Relaxed structures from a DFT study of Ce on Ta's site in Ta2O5 (C2/c)

They can include metastable forms and reference structures, such as a clean host or a free molecule. Learned potentials proposed many of the starting structures, and made any amorphous part.

A periodic cell (CeO50Ta19, charge -1), relaxed in r2SCAN:
70
Lattice="6.4114 -7.3006 0.0282 -7.7548 -2.4335 5.341 -5.068 -7.3006 -5.3974" pbc="T T T"
Ta -0.835 -13.404 -4.118
O -5.658 -7.045 -4.061
Ta -3.629 -10.951 -3.968
Ce -3.726 -6.134 -4.003
O -1.764 -10.088 -3.399
O -1.842 -14.942 -3.349
O -4.27 -9.412 -2.872
O 1.991 -11.731 -2.817
O -7.168 -9.98 -2.579
O -0.798 -7.559 -2.564
O -0.761 -12.433 -2.533
O -3.271 -11.778 -2.038
O 3.147 -9.364 -1.973
O -3.28 -6.953 -1.856
Ta -7.854 -8.487 -1.455
O -6.087 -12.595 -1.411
Ta -1.435 -10.941 -1.443
Ta -1.449 -6.054 -1.406
Ta -4.329 -13.36 -1.31
O 0.318 -10.174 -1.289
Ta -4.302 -8.517 -1.251
O -6.072 -7.794 -1.334
Ta 2.107 -6.069 -1.274
O 0.336 -5.363 -1.32
Ta 2.096 -10.882 -1.214
O -8.829 -11.86 -0.768
O -2.451 -14.245 -0.688
O -2.451 -9.388 -0.688
O 3.929 -6.948 -0.691
O -2.463 -4.51 -0.682
O -5.035 -14.875 -0.442
O -4.954 -10.03 -0.16
O 1.452 -7.596 -0.171
O -4.957 -5.132 -0.166
O 1.445 -2.74 -0.175
O -7.817 -14.354 0.124
O -1.437 -11.882 0.137
O -7.823 -9.469 0.104
O -1.446 -2.183 0.121
O -1.41 -7.033 0.168
O -10.255 -10.228 0.537
O -3.959 -12.535 0.661
O -3.95 -7.671 0.696
O 2.412 -5.209 0.67
O -3.945 -2.761 0.712
Ta -8.506 -10.978 1.22
Ta -2.1 -8.549 1.244
Ta -8.515 -6.089 1.229
O -6.719 -11.7 1.296
O -6.739 -6.804 1.313
O -0.336 -4.351 1.349
Ta -2.12 -3.667 1.267
Ta -4.96 -10.99 1.42
O -0.333 -9.263 1.378
Ta 1.427 -8.503 1.44
Ta -4.959 -6.109 1.397
O -3.125 -10.079 1.999
O -9.459 -7.586 2.044
O -3.111 -5.228 1.979
O -5.66 -9.468 2.496
O 0.777 -6.949 2.457
O -5.618 -4.615 2.493
O -2.103 -7.585 2.817
O -8.499 -5.08 2.778
O -4.614 -6.966 3.347
O -4.622 -2.082 3.347
Ta -2.756 -6.091 3.94
Ta -2.761 -10.913 3.954
O -0.976 -10.217 4.072
Ta -5.614 -3.651 4.075

A periodic cell (CeO50Ta19, charge +1), relaxed in r2SCAN:
70
Lattice="6.4114 -7.3006 0.0282 -7.7548 -2.4335 5.341 -5.068 -7.3006 -5.3974" pbc="T T T"
Ta -0.94 -13.387 -4.148
O -5.826 -7.155 -4.141
Ce -3.908 -6.388 -4.087
Ta -3.616 -10.905 -3.967
O -1.737 -10.08 -3.396
O -1.901 -14.937 -3.326
O 2.875 -11.721 -2.872
O -4.252 -9.367 -2.894
O -0.858 -7.45 -2.666
O -7.172 -9.96 -2.563
O -0.715 -12.478 -2.543
O -3.207 -11.793 -2.037
O 3.137 -9.316 -1.939
O -3.31 -6.968 -1.843
Ta -1.414 -10.921 -1.526
O 0.453 -10.34 -1.485
Ta -7.85 -8.45 -1.467
O -6.109 -12.616 -1.39
O 0.261 -5.367 -1.378
Ta -4.351 -13.343 -1.256
O -6.063 -7.788 -1.339
Ta -1.507 -6.132 -1.333
Ta 2.035 -6.055 -1.291
Ta -4.312 -8.547 -1.217
Ta 2.224 -10.853 -1.062
O -8.83 -11.873 -0.765
O -2.401 -9.401 -0.703
O 3.87 -6.945 -0.713
O -2.447 -14.233 -0.629
O -2.429 -4.547 -0.574
O -4.987 -14.835 -0.324
O -4.943 -10.05 -0.156
O 1.41 -7.584 -0.159
O -4.929 -5.187 -0.231
O 1.448 -2.752 -0.194
O -7.804 -14.381 0.143
O -1.357 -11.798 0.15
O -7.797 -9.469 0.08
O -1.464 -2.226 0.137
O -1.387 -7.067 0.216
O -10.24 -10.239 0.496
O -3.921 -12.46 0.626
O -3.943 -7.695 0.705
O 2.381 -5.203 0.653
O -3.961 -2.776 0.665
Ta -8.471 -10.953 1.155
Ta -8.473 -5.898 1.158
O -6.715 -11.732 1.317
Ta -2.114 -8.602 1.279
O -6.784 -6.8 1.309
Ta -2.059 -3.708 1.329
O -0.34 -9.304 1.377
Ta -4.976 -6.133 1.376
O -0.296 -4.374 1.421
Ta -4.98 -10.968 1.465
Ta 1.37 -8.447 1.48
O -3.136 -10.087 2.028
O -3.126 -5.241 1.994
O -9.911 -7.339 2.195
O -5.626 -4.612 2.432
O -5.707 -9.444 2.467
O 0.721 -6.956 2.499
O -2.103 -7.614 2.837
O -8.51 -5.042 2.79
O -4.643 -6.971 3.338
O -4.628 -2.094 3.33
Ta -2.774 -6.129 3.936
Ta -2.763 -10.892 4.016
Ta -5.598 -3.676 4.027
O -0.955 -10.211 4.132

A periodic cell (CeO50Ta19, charge -2, atomic moments summing to 0.9 μB), relaxed in r2SCAN:
70
Lattice="6.4114 -7.3006 0.0282 -7.7548 -2.4335 5.341 -5.068 -7.3006 -5.3974" pbc="T T T"
Ta -0.849 -13.409 -4.123
O -5.756 -7.107 -4.063
Ta -3.628 -10.947 -3.96
Ce -3.774 -6.159 -4.022
O -1.75 -10.097 -3.403
O -1.869 -14.942 -3.339
O -4.259 -9.404 -2.867
O 1.989 -11.676 -2.799
O -7.163 -9.968 -2.581
O -0.791 -7.565 -2.56
O -0.755 -12.439 -2.531
O -3.259 -11.765 -2.047
O 3.151 -9.348 -1.964
O -3.263 -6.972 -1.804
Ta -7.852 -8.478 -1.454
O -6.09 -12.574 -1.421
Ta -1.435 -10.951 -1.445
Ta -1.467 -6.054 -1.419
Ta -4.34 -13.372 -1.316
O 0.309 -10.168 -1.275
O -6.071 -7.789 -1.321
Ta 2.096 -6.067 -1.272
O 0.332 -5.37 -1.311
Ta 2.092 -10.874 -1.211
Ta -4.297 -8.513 -1.237
O -8.815 -11.875 -0.778
O -2.444 -14.236 -0.694
O -2.446 -9.395 -0.683
O 3.922 -6.942 -0.702
O -2.467 -4.507 -0.675
O -5.031 -14.86 -0.532
O -4.948 -10.033 -0.154
O 1.456 -7.604 -0.175
O -4.957 -5.131 -0.159
O 1.447 -2.744 -0.176
O -7.808 -14.365 0.122
O -1.433 -11.885 0.139
O -7.812 -9.47 0.1
O -1.45 -2.192 0.109
O -1.406 -7.031 0.173
O -10.22 -10.271 0.524
O -3.957 -12.531 0.656
O -3.951 -7.677 0.711
O 2.404 -5.206 0.661
O -3.945 -2.755 0.729
Ta -8.506 -10.977 1.215
Ta -2.093 -8.545 1.234
Ta -8.519 -6.098 1.233
O -6.716 -11.697 1.29
O -6.735 -6.798 1.324
O -0.336 -4.338 1.348
Ta -2.126 -3.66 1.265
Ta -4.958 -10.994 1.427
O -0.334 -9.269 1.382
Ta 1.421 -8.493 1.448
Ta -4.957 -6.106 1.405
O -3.127 -10.077 1.995
O -3.106 -5.229 1.979
O -9.428 -7.581 2.058
O 0.773 -6.922 2.42
O -5.665 -9.465 2.492
O -5.611 -4.615 2.5
O -2.103 -7.59 2.814
O -8.496 -5.069 2.776
O -4.621 -2.081 3.347
O -4.611 -6.97 3.35
Ta -2.741 -6.099 3.937
Ta -2.76 -10.905 3.951
O -0.968 -10.223 4.078
Ta -5.602 -3.652 4.091

A periodic cell (CeO50Ta19, charge -3), relaxed in r2SCAN:
70
Lattice="6.4114 -7.3006 0.0282 -7.7548 -2.4335 5.341 -5.068 -7.3006 -5.3974" pbc="T T T"
Ta -0.852 -13.389 -4.136
O -5.737 -7.088 -4.069
Ta -3.639 -10.936 -3.956
Ce -3.769 -6.191 -3.991
O -1.869 -14.937 -3.354
O -1.744 -10.094 -3.409
O -4.247 -9.401 -2.872
O 2.014 -11.693 -2.821
O -7.151 -9.952 -2.601
O -0.789 -7.557 -2.574
O -0.754 -12.434 -2.538
O -3.267 -11.765 -2.044
O 3.143 -9.349 -1.959
O -3.254 -6.962 -1.799
Ta -1.451 -10.942 -1.455
Ta -7.843 -8.466 -1.472
O -6.084 -12.58 -1.408
Ta -1.469 -6.039 -1.448
Ta -4.335 -13.373 -1.302
O 0.312 -10.174 -1.294
O -6.072 -7.76 -1.323
Ta 2.091 -6.064 -1.266
O 0.339 -5.36 -1.315
Ta 2.084 -10.875 -1.216
Ta -4.306 -8.506 -1.229
O -8.82 -11.872 -0.78
O -2.442 -14.226 -0.709
O -2.446 -9.392 -0.69
O 3.934 -6.931 -0.711
O -2.467 -4.502 -0.689
O -5.009 -14.866 -0.472
O -4.959 -10.028 -0.156
O 1.465 -7.598 -0.171
O -4.963 -5.128 -0.173
O 1.446 -2.732 -0.181
O -7.793 -14.356 0.12
O -1.422 -11.888 0.128
O -7.814 -9.471 0.079
O -1.446 -2.182 0.09
O -1.407 -7.033 0.15
O -10.233 -10.24 0.527
O -3.957 -12.523 0.652
O -3.948 -7.671 0.704
O 2.411 -5.201 0.656
O -3.949 -2.756 0.717
Ta -8.502 -10.972 1.196
Ta -2.077 -8.526 1.213
Ta -8.501 -6.095 1.218
Ta -2.124 -3.637 1.238
O -6.719 -11.692 1.293
O -6.729 -6.794 1.331
O -0.337 -4.337 1.336
Ta -4.95 -10.982 1.433
O -0.331 -9.284 1.364
Ta -4.941 -6.096 1.403
Ta 1.421 -8.497 1.456
O -3.138 -10.069 1.971
O -9.443 -7.585 2.018
O -3.098 -5.216 1.976
O 0.759 -6.934 2.438
O -5.672 -9.458 2.491
O -5.614 -4.608 2.486
O -2.097 -7.588 2.823
O -8.496 -5.062 2.762
O -4.606 -6.965 3.348
O -4.619 -2.071 3.34
Ta -2.76 -10.889 3.918
Ta -2.743 -6.102 3.917
O -0.964 -10.212 4.078
Ta -5.602 -3.66 4.086

A periodic cell (CeO120Ta47, charge -1), relaxed in r2SCAN:
168
Lattice="-12.8228 0 -0.0563 -3.7247 7.3006 -10.7666 -3.7247 -7.3006 -10.7666" pbc="T T T"
O -8.07 0.273 -20.191
O -10.664 -0.343 -19.513
O -13.145 0.256 -19.011
O -16.02 -0.264 -18.751
O -12.085 -2.097 -18.178
O -18.496 0.344 -18.048
Ta -10.239 -1.196 -17.604
Ta -16.661 1.246 -17.6
O -8.461 -0.504 -17.475
O -14.872 1.935 -17.494
Ta -6.686 -1.219 -17.382
Ta -13.103 1.23 -17.447
O -17.661 -2.099 -16.868
O -11.251 0.347 -16.868
O -17.67 2.799 -16.865
O -7.353 -2.725 -16.288
O -13.756 -0.276 -16.326
O -7.347 2.177 -16.284
O -10.247 -2.168 -16.035
O -16.636 0.268 -16.024
O -10.242 2.705 -16.026
O -12.749 -2.788 -15.5
O -12.742 2.073 -15.5
O -6.34 -0.364 -15.428
Ta -10.906 -3.669 -14.912
Ta -17.311 -1.236 -14.927
Ta -10.898 1.188 -14.928
Ta -17.315 3.645 -14.922
O -9.129 -4.377 -14.815
O -15.536 -1.949 -14.844
Ta -13.761 -1.241 -14.753
O -9.118 0.489 -14.827
O -15.545 2.925 -14.842
Ta -13.76 3.617 -14.771
Ta -7.352 -3.676 -14.707
Ta -7.346 1.2 -14.723
O -11.918 -0.345 -14.191
O -11.91 4.498 -14.192
O -5.517 -2.784 -14.133
O -5.504 2.092 -14.136
O -14.398 -4.522 -13.737
O -14.414 5.117 -13.672
O -8.026 -2.163 -13.607
O -14.437 0.27 -13.642
O -8.013 2.701 -13.604
O -17.325 -5.127 -13.366
O -17.318 -0.273 -13.356
O -10.893 2.142 -13.351
O -17.316 4.624 -13.359
O -10.9 -2.7 -13.347
O -7.017 -4.52 -12.767
O -13.397 -2.057 -12.826
O -7.005 0.351 -12.771
O -13.409 2.765 -12.82
O -7.007 5.227 -12.768
Ta -11.6 -6.065 -12.223
Ta -5.166 -3.631 -12.183
O -16.237 -2.869 -12.195
Ta -11.587 -1.196 -12.236
Ta -5.162 1.233 -12.195
O -16.21 1.941 -12.157
Ta -11.558 3.644 -12.238
Ta -5.161 6.128 -12.176
O -9.828 -5.345 -12.149
Ta -14.473 -3.633 -12.11
O -9.802 -0.482 -12.147
Ta -14.431 1.236 -12.074
O -9.789 4.369 -12.141
Ta -14.413 6.073 -12.086
Ta -8.059 -6.059 -12.046
Ta -8.034 -1.19 -12.042
Ta -8.013 3.676 -12.039
O -12.604 -4.518 -11.488
O -6.192 -2.092 -11.452
O -12.597 0.353 -11.491
O -6.18 2.777 -11.458
O -12.559 5.175 -11.535
O -15.169 -5.14 -11.243
O -15.107 4.544 -10.995
O -8.709 -2.683 -10.923
O -15.1 -0.268 -10.948
O -8.69 2.165 -10.926
O -8.718 7.032 -10.932
O -11.557 -7.038 -10.662
O -11.585 -2.144 -10.664
O -11.57 2.689 -10.659
O -5.154 -4.615 -10.615
O -5.172 0.273 -10.623
O -5.179 5.118 -10.641
O -13.993 6.792 -10.231
O -7.75 -5.197 -10.118
O -14.116 -2.795 -10.135
O -7.68 -0.343 -10.094
O -14.088 2.087 -10.121
O -7.68 4.521 -10.093
Ta -5.931 -6.098 -9.512
Ta -12.266 -3.655 -9.542
Ta -5.845 -1.234 -9.512
Ta -12.249 1.198 -9.542
Ta -5.839 3.628 -9.513
O -10.474 5.32 -9.461
Ta -12.25 6.057 -9.546
Ce -15.221 -6.134 -9.437
O -10.488 -4.356 -9.449
O -4.067 -1.929 -9.422
Ta -15.108 -1.239 -9.383
O -10.473 0.488 -9.447
Ta -8.701 1.201 -9.358
O -4.059 2.934 -9.406
Ta -15.102 3.641 -9.394
Ta -8.72 6.059 -9.361
Ta -8.722 -3.644 -9.348
O -6.863 -2.774 -8.775
O -13.273 -0.34 -8.806
O -6.855 2.087 -8.775
O -13.257 4.5 -8.806
O -13.192 -5.156 -8.722
O -9.367 2.705 -8.25
O -3.081 -4.426 -8.21
O -9.379 -2.141 -8.24
O -2.959 0.273 -8.211
O -2.922 5.17 -8.228
O -12.245 -2.659 -7.984
O -12.253 2.156 -7.966
O -5.837 4.609 -7.953
O -5.86 -5.125 -7.928
O -5.843 -0.267 -7.943
O -8.373 -4.517 -7.416
O -14.758 -2.056 -7.421
O -8.35 0.351 -7.41
O -14.766 2.783 -7.435
Ta -12.923 3.665 -6.856
Ta -6.51 -3.629 -6.829
Ta -12.918 -1.189 -6.849
Ta -6.511 1.234 -6.825
O -11.149 4.374 -6.766
O -4.76 -2.883 -6.673
Ta -9.371 -1.187 -6.659
O -11.144 -0.473 -6.747
O -4.736 1.942 -6.733
Ta -9.373 3.666 -6.675
Ta -2.973 -3.587 -6.609
Ta -2.958 1.237 -6.643
O -7.538 -2.082 -6.092
O -13.939 0.358 -6.112
O -7.526 2.78 -6.096
O -10.04 -2.711 -5.571
O -10.032 2.141 -5.59
O -3.621 -0.266 -5.523
O -12.92 -2.154 -5.279
O -6.511 0.265 -5.26
O -12.921 2.7 -5.285
O -2.605 -2.757 -4.652
O -9.023 -0.345 -4.725
O -2.613 2.086 -4.69
Ta -13.595 1.202 -4.166
Ta -7.188 -1.241 -4.141
O -11.819 0.5 -4.064
O -5.407 -1.936 -4.037
Ta -10.043 1.217 -3.993
Ta -3.637 -1.22 -3.943
O -1.789 -0.333 -3.359
O -8.192 2.083 -3.418
O -4.321 0.286 -2.856
O -7.195 -0.27 -2.578
O -9.702 0.347 -2.062
O -12.465 -0.498 -1.354
O -2.506 0.351 -0.712

A periodic cell (CeO120Ta47, charge +1), relaxed in r2SCAN:
168
Lattice="-12.8228 0 -0.0563 -3.7247 7.3006 -10.7666 -3.7247 -7.3006 -10.7666" pbc="T T T"
O -8.23 0.156 -20.25
O -10.726 -0.348 -19.496
O -13.182 0.243 -19.01
O -16.084 -0.138 -18.842
O -12.1 -2.104 -18.175
O -18.529 0.339 -18.018
Ta -10.252 -1.203 -17.598
O -8.47 -0.517 -17.472
Ta -16.705 1.181 -17.515
Ta -13.14 1.22 -17.456
O -14.919 1.918 -17.532
Ta -6.701 -1.244 -17.352
O -11.267 0.345 -16.87
O -17.666 -2.1 -16.848
O -17.615 2.788 -16.763
O -7.367 -2.746 -16.274
O -13.775 -0.268 -16.315
O -7.292 2.138 -16.349
O -10.215 2.715 -16.052
O -10.26 -2.168 -16.024
O -16.615 0.234 -15.972
O -12.762 -2.783 -15.491
O -12.725 2.073 -15.52
O -6.335 -0.378 -15.405
Ta -10.883 1.201 -14.961
Ta -10.926 -3.662 -14.907
Ta -17.339 -1.291 -14.88
O -9.105 0.503 -14.851
Ta -17.224 3.631 -14.872
O -9.153 -4.388 -14.801
O -15.55 -1.972 -14.819
O -15.491 2.899 -14.81
Ta -13.705 3.622 -14.784
Ta -7.384 -3.695 -14.685
Ta -13.789 -1.248 -14.745
Ta -7.332 1.207 -14.736
O -11.915 -0.336 -14.19
O -11.899 4.506 -14.201
O -5.532 -2.817 -14.105
O -5.488 2.107 -14.129
O -14.419 -4.558 -13.684
O -14.423 5.125 -13.716
O -8.03 -2.17 -13.596
O -14.436 0.27 -13.633
O -7.997 2.713 -13.638
O -10.889 2.148 -13.376
O -17.337 -5.148 -13.337
O -10.91 -2.694 -13.334
O -17.327 -0.291 -13.336
O -17.293 4.659 -13.343
O -13.397 -2.062 -12.817
O -7.011 0.352 -12.783
O -13.395 2.777 -12.825
O -7 5.225 -12.792
O -7.039 -4.535 -12.75
Ta -11.586 -1.133 -12.309
Ta -11.622 -6.06 -12.227
Ta -5.185 -3.66 -12.154
O -16.261 -2.893 -12.176
O -9.802 -0.467 -12.167
Ta -5.166 1.229 -12.189
O -16.221 1.954 -12.167
Ta -11.542 3.637 -12.242
O -9.776 4.371 -12.157
Ta -5.162 6.147 -12.163
Ta -8.106 -6.067 -12.052
O -9.857 -5.327 -12.149
Ta -14.494 -3.631 -12.08
Ta -14.438 1.261 -12.079
Ta -8.005 3.668 -12.053
Ta -14.408 6.044 -12.123
Ta -8.03 -1.186 -12.036
O -12.601 0.366 -11.498
O -6.185 2.772 -11.458
O -12.556 5.177 -11.539
O -12.612 -4.514 -11.424
O -6.205 -2.11 -11.443
O -15.146 -5.101 -11.094
O -15.103 4.543 -11.004
O -8.736 -2.678 -10.915
O -15.118 -0.224 -10.94
O -8.69 2.162 -10.942
O -8.745 7.025 -10.933
O -11.55 -7.047 -10.678
O -11.557 2.696 -10.661
O -5.2 5.105 -10.657
O -5.145 -4.649 -10.581
O -11.544 -2.054 -10.648
O -5.174 0.267 -10.616
O -13.991 6.797 -10.263
O -14.1 -2.706 -10.166
O -7.797 -5.204 -10.127
O -7.681 -0.346 -10.094
O -14.082 2.11 -10.12
O -7.69 4.518 -10.105
Ta -12.247 -3.459 -9.628
Ta -12.247 6.056 -9.572
Ce -15.415 -6.384 -9.506
Ta -6.048 -6.097 -9.522
Ta -5.845 -1.235 -9.507
Ta -12.249 1.213 -9.537
Ta -5.842 3.624 -9.512
O -10.553 -4.347 -9.432
O -4.059 -1.935 -9.415
Ta -15.127 -1.175 -9.37
O -10.476 0.496 -9.448
Ta -8.704 1.207 -9.366
O -4.056 2.953 -9.396
Ta -15.099 3.655 -9.391
O -10.494 5.301 -9.443
Ta -8.736 6.037 -9.363
Ta -8.772 -3.628 -9.339
O -6.872 -2.794 -8.789
O -13.272 -0.315 -8.789
O -6.855 2.085 -8.776
O -13.259 4.528 -8.792
O -13.661 -4.905 -8.566
O -15.028 -4.435 -8.306
O -9.388 -2.137 -8.24
O -2.973 0.314 -8.21
O -9.37 2.702 -8.249
O -2.919 5.221 -8.247
O -12.263 -2.632 -7.976
O -12.252 2.171 -7.962
O -5.851 4.616 -7.958
O -5.821 -5.169 -7.94
O -5.844 -0.279 -7.934
O -8.346 -4.536 -7.43
O -14.765 -1.998 -7.392
O -8.347 0.353 -7.414
O -14.773 2.806 -7.426
Ta -6.504 -3.641 -6.865
O -4.635 -3.052 -6.857
Ta -12.909 -1.157 -6.824
Ta -6.518 1.24 -6.828
Ta -12.919 3.67 -6.846
O -11.153 4.391 -6.756
Ta -9.358 -1.174 -6.652
O -11.128 -0.464 -6.732
O -4.741 1.951 -6.722
Ta -9.381 3.663 -6.673
Ta -2.964 1.267 -6.628
Ta -2.848 -3.536 -6.474
O -7.496 -2.09 -6.116
O -13.936 0.377 -6.103
O -7.537 2.777 -6.086
O -10.011 -2.721 -5.591
O -10.049 2.146 -5.577
O -3.61 -0.272 -5.529
O -12.918 -2.157 -5.267
O -6.509 0.271 -5.262
O -12.925 2.712 -5.267
O -2.598 -2.773 -4.705
O -9.014 -0.349 -4.728
O -2.624 2.083 -4.675
Ta -13.593 1.214 -4.158
O -5.39 -1.948 -4.08
Ta -7.172 -1.227 -4.146
O -11.826 0.491 -4.054
Ta -10.052 1.215 -3.988
Ta -3.65 -1.173 -3.921
O -1.795 -0.332 -3.36
O -8.214 2.09 -3.404
O -4.37 0.298 -2.889
O -7.184 -0.264 -2.581
O -9.7 0.337 -2.062
O -12.453 -0.474 -1.291
O -2.557 0.351 -0.741

A periodic cell (CeO120Ta47, charge -2, atomic moments summing to 0.9 μB), relaxed in r2SCAN:
168
Lattice="-12.8228 0 -0.0563 -3.7247 7.3006 -10.7666 -3.7247 -7.3006 -10.7666" pbc="T T T"
O -8.161 0.205 -20.199
O -10.697 -0.333 -19.505
O -13.167 0.256 -19.012
O -16.017 -0.264 -18.749
O -12.086 -2.094 -18.182
O -18.484 0.339 -18.001
Ta -10.237 -1.184 -17.615
Ta -16.676 1.25 -17.604
O -8.458 -0.499 -17.473
O -14.877 1.937 -17.485
Ta -6.68 -1.21 -17.377
Ta -13.113 1.232 -17.449
O -17.655 -2.099 -16.864
O -11.248 0.354 -16.873
O -17.67 2.812 -16.858
O -7.348 -2.722 -16.287
O -13.747 -0.272 -16.324
O -7.344 2.185 -16.281
O -10.245 -2.163 -16.046
O -16.628 0.275 -16.016
O -10.24 2.71 -16.031
O -12.743 -2.785 -15.511
O -12.738 2.078 -15.503
O -6.339 -0.364 -15.416
Ta -10.899 -3.661 -14.92
Ta -17.303 -1.226 -14.929
Ta -10.893 1.192 -14.936
Ta -17.313 3.655 -14.922
O -9.123 -4.372 -14.822
O -15.53 -1.944 -14.847
O -9.113 0.494 -14.832
O -15.544 2.933 -14.84
Ta -13.758 3.622 -14.774
Ta -7.346 -3.671 -14.706
Ta -13.754 -1.242 -14.747
Ta -7.341 1.206 -14.725
O -11.909 -0.336 -14.201
O -11.903 4.499 -14.2
O -5.514 -2.777 -14.134
O -5.5 2.098 -14.135
O -14.373 -4.481 -13.79
O -14.404 5.119 -13.676
O -8.024 -2.158 -13.611
O -14.435 0.279 -13.647
O -8.009 2.707 -13.605
O -17.328 -5.118 -13.375
O -10.888 -2.695 -13.355
O -17.314 -0.267 -13.355
O -10.885 2.144 -13.358
O -17.313 4.638 -13.359
O -7.018 -4.514 -12.769
O -13.378 -2.034 -12.845
O -7.003 0.355 -12.77
O -13.403 2.766 -12.823
O -7.007 5.238 -12.768
Ta -11.601 -6.057 -12.226
O -9.833 -5.334 -12.157
Ta -5.157 -3.625 -12.186
O -16.247 -2.835 -12.208
Ta -11.594 -1.2 -12.237
O -9.801 -0.477 -12.155
Ta -5.158 1.238 -12.198
O -16.207 1.946 -12.156
Ta -11.551 3.644 -12.244
Ta -5.159 6.139 -12.175
Ta -8.066 -6.05 -12.052
Ta -14.493 -3.648 -12.117
Ta -14.427 1.24 -12.077
O -9.783 4.373 -12.147
Ta -14.403 6.077 -12.086
Ta -8.037 -1.185 -12.045
Ta -8.007 3.684 -12.04
O -12.545 5.172 -11.554
O -12.599 -4.512 -11.491
O -6.193 -2.091 -11.454
O -12.593 0.36 -11.493
O -6.179 2.78 -11.462
O -15.183 -5.143 -11.357
O -15.104 4.54 -11.004
O -8.712 -2.674 -10.922
O -15.095 -0.262 -10.948
O -8.688 2.169 -10.931
O -8.724 7.038 -10.937
O -11.546 -7.031 -10.664
O -11.583 -2.139 -10.666
O -11.564 2.692 -10.662
O -5.18 5.112 -10.653
O -5.147 -4.618 -10.62
O -5.171 0.277 -10.625
O -13.962 6.762 -10.253
O -7.769 -5.189 -10.13
O -14.121 -2.795 -10.145
O -7.679 -0.337 -10.097
O -14.083 2.093 -10.12
O -7.68 4.526 -10.095
Ce -15.273 -6.155 -9.452
Ta -5.946 -6.099 -9.52
O -10.492 -4.346 -9.452
Ta -12.278 -3.662 -9.54
Ta -5.845 -1.232 -9.519
O -10.471 0.491 -9.451
Ta -12.247 1.203 -9.546
Ta -5.837 3.633 -9.518
O -10.473 5.315 -9.472
Ta -12.251 6.065 -9.549
O -4.066 -1.921 -9.427
Ta -15.105 -1.238 -9.384
Ta -8.7 1.206 -9.361
O -4.056 2.94 -9.405
Ta -15.098 3.649 -9.396
Ta -8.727 6.065 -9.366
Ta -8.728 -3.64 -9.349
O -6.863 -2.77 -8.78
O -13.271 -0.334 -8.812
O -6.852 2.091 -8.78
O -13.249 4.499 -8.807
O -13.171 -5.145 -8.704
O -9.363 2.714 -8.261
O -3.088 -4.366 -8.203
O -9.378 -2.133 -8.239
O -2.955 0.279 -8.215
O -2.91 5.18 -8.229
O -12.243 -2.646 -7.99
O -12.248 2.158 -7.968
O -5.833 4.621 -7.962
O -5.853 -5.12 -7.931
O -5.842 -0.263 -7.949
O -8.376 -4.516 -7.422
O -14.753 -2.036 -7.419
O -8.347 0.358 -7.415
O -14.762 2.789 -7.434
Ta -12.914 -1.184 -6.853
Ta -12.919 3.67 -6.86
Ta -6.504 -3.628 -6.837
Ta -6.507 1.238 -6.831
O -11.145 4.378 -6.768
O -4.767 -2.867 -6.662
Ta -9.367 -1.179 -6.657
O -11.14 -0.463 -6.748
O -4.732 1.949 -6.74
Ta -9.368 3.669 -6.681
Ta -2.974 -3.574 -6.611
Ta -2.955 1.242 -6.646
O -7.538 -2.078 -6.097
O -13.934 0.367 -6.115
O -7.519 2.786 -6.105
O -10.04 -2.706 -5.574
O -10.023 2.135 -5.612
O -3.616 -0.26 -5.526
O -12.915 -2.145 -5.279
O -6.505 0.269 -5.266
O -12.914 2.704 -5.288
O -9.018 -0.338 -4.728
O -2.607 2.093 -4.693
O -2.599 -2.743 -4.634
Ta -13.59 1.206 -4.172
Ta -7.191 -1.234 -4.146
O -11.813 0.509 -4.061
O -5.407 -1.928 -4.039
Ta -10.041 1.243 -3.994
Ta -3.638 -1.212 -3.943
O -1.785 -0.324 -3.359
O -8.181 2.087 -3.428
O -4.325 0.295 -2.863
O -7.195 -0.266 -2.581
O -9.7 0.356 -2.072
O -12.459 -0.497 -1.349
O -2.519 0.358 -0.726

A periodic cell (CeO50Ta19, charge +1), relaxed in HSE06:
70
Lattice="6.4114 -7.3006 0.0282 -7.7548 -2.4335 5.341 -5.068 -7.3006 -5.3974" pbc="T T T"
Ta -0.94 -13.381 -4.15
O -5.797 -7.098 -4.136
Ce -3.886 -6.38 -4.092
Ta -3.613 -10.903 -3.957
O -1.736 -10.071 -3.387
O -1.895 -14.93 -3.321
O 2.883 -11.758 -2.857
O -4.242 -9.379 -2.877
O -0.873 -7.446 -2.684
O -0.728 -12.463 -2.561
O -7.19 -9.954 -2.587
O -3.203 -11.798 -2.038
O 3.141 -9.331 -1.951
O -3.312 -6.98 -1.862
Ta -1.416 -10.922 -1.531
O 0.456 -10.367 -1.477
Ta -7.852 -8.458 -1.47
O -6.109 -12.646 -1.388
O 0.262 -5.407 -1.378
O -6.066 -7.819 -1.342
Ta -1.516 -6.139 -1.343
Ta 2.041 -6.061 -1.284
Ta -4.35 -13.35 -1.246
Ta -4.308 -8.548 -1.217
Ta 2.226 -10.856 -1.06
O -8.832 -11.879 -0.758
O -2.402 -9.407 -0.698
O 3.875 -6.957 -0.705
O -2.446 -14.243 -0.622
O -2.427 -4.552 -0.568
O -4.98 -14.829 -0.3
O -4.915 -5.181 -0.212
O 1.461 -2.748 -0.17
O -4.931 -10.039 -0.138
O 1.425 -7.576 -0.134
O -7.825 -14.381 0.121
O -1.37 -11.802 0.136
O -7.816 -9.475 0.063
O -1.476 -2.225 0.12
O -1.406 -7.069 0.195
O -10.246 -10.237 0.493
O -3.924 -12.457 0.623
O -3.964 -2.773 0.647
O -3.945 -7.687 0.693
O 2.384 -5.197 0.65
Ta -8.473 -5.889 1.15
Ta -8.478 -10.947 1.154
O -6.715 -11.695 1.316
Ta -2.12 -8.596 1.273
O -6.778 -6.768 1.305
Ta -2.06 -3.705 1.321
O -0.344 -9.269 1.376
Ta -4.971 -6.126 1.379
O -0.298 -4.347 1.421
Ta -4.977 -10.961 1.466
Ta 1.373 -8.439 1.49
O -3.134 -10.078 2.033
O -3.123 -5.231 1.998
O -9.925 -7.336 2.204
O -5.691 -9.455 2.49
O 0.733 -6.963 2.521
O -5.613 -4.622 2.45
O -2.117 -7.606 2.818
O -8.519 -5.034 2.77
O -4.648 -6.98 3.33
O -4.632 -2.102 3.328
Ta -2.781 -6.132 3.931
Ta -2.766 -10.898 4.01
Ta -5.594 -3.685 4.032
O -7.365 -2.94 4.109
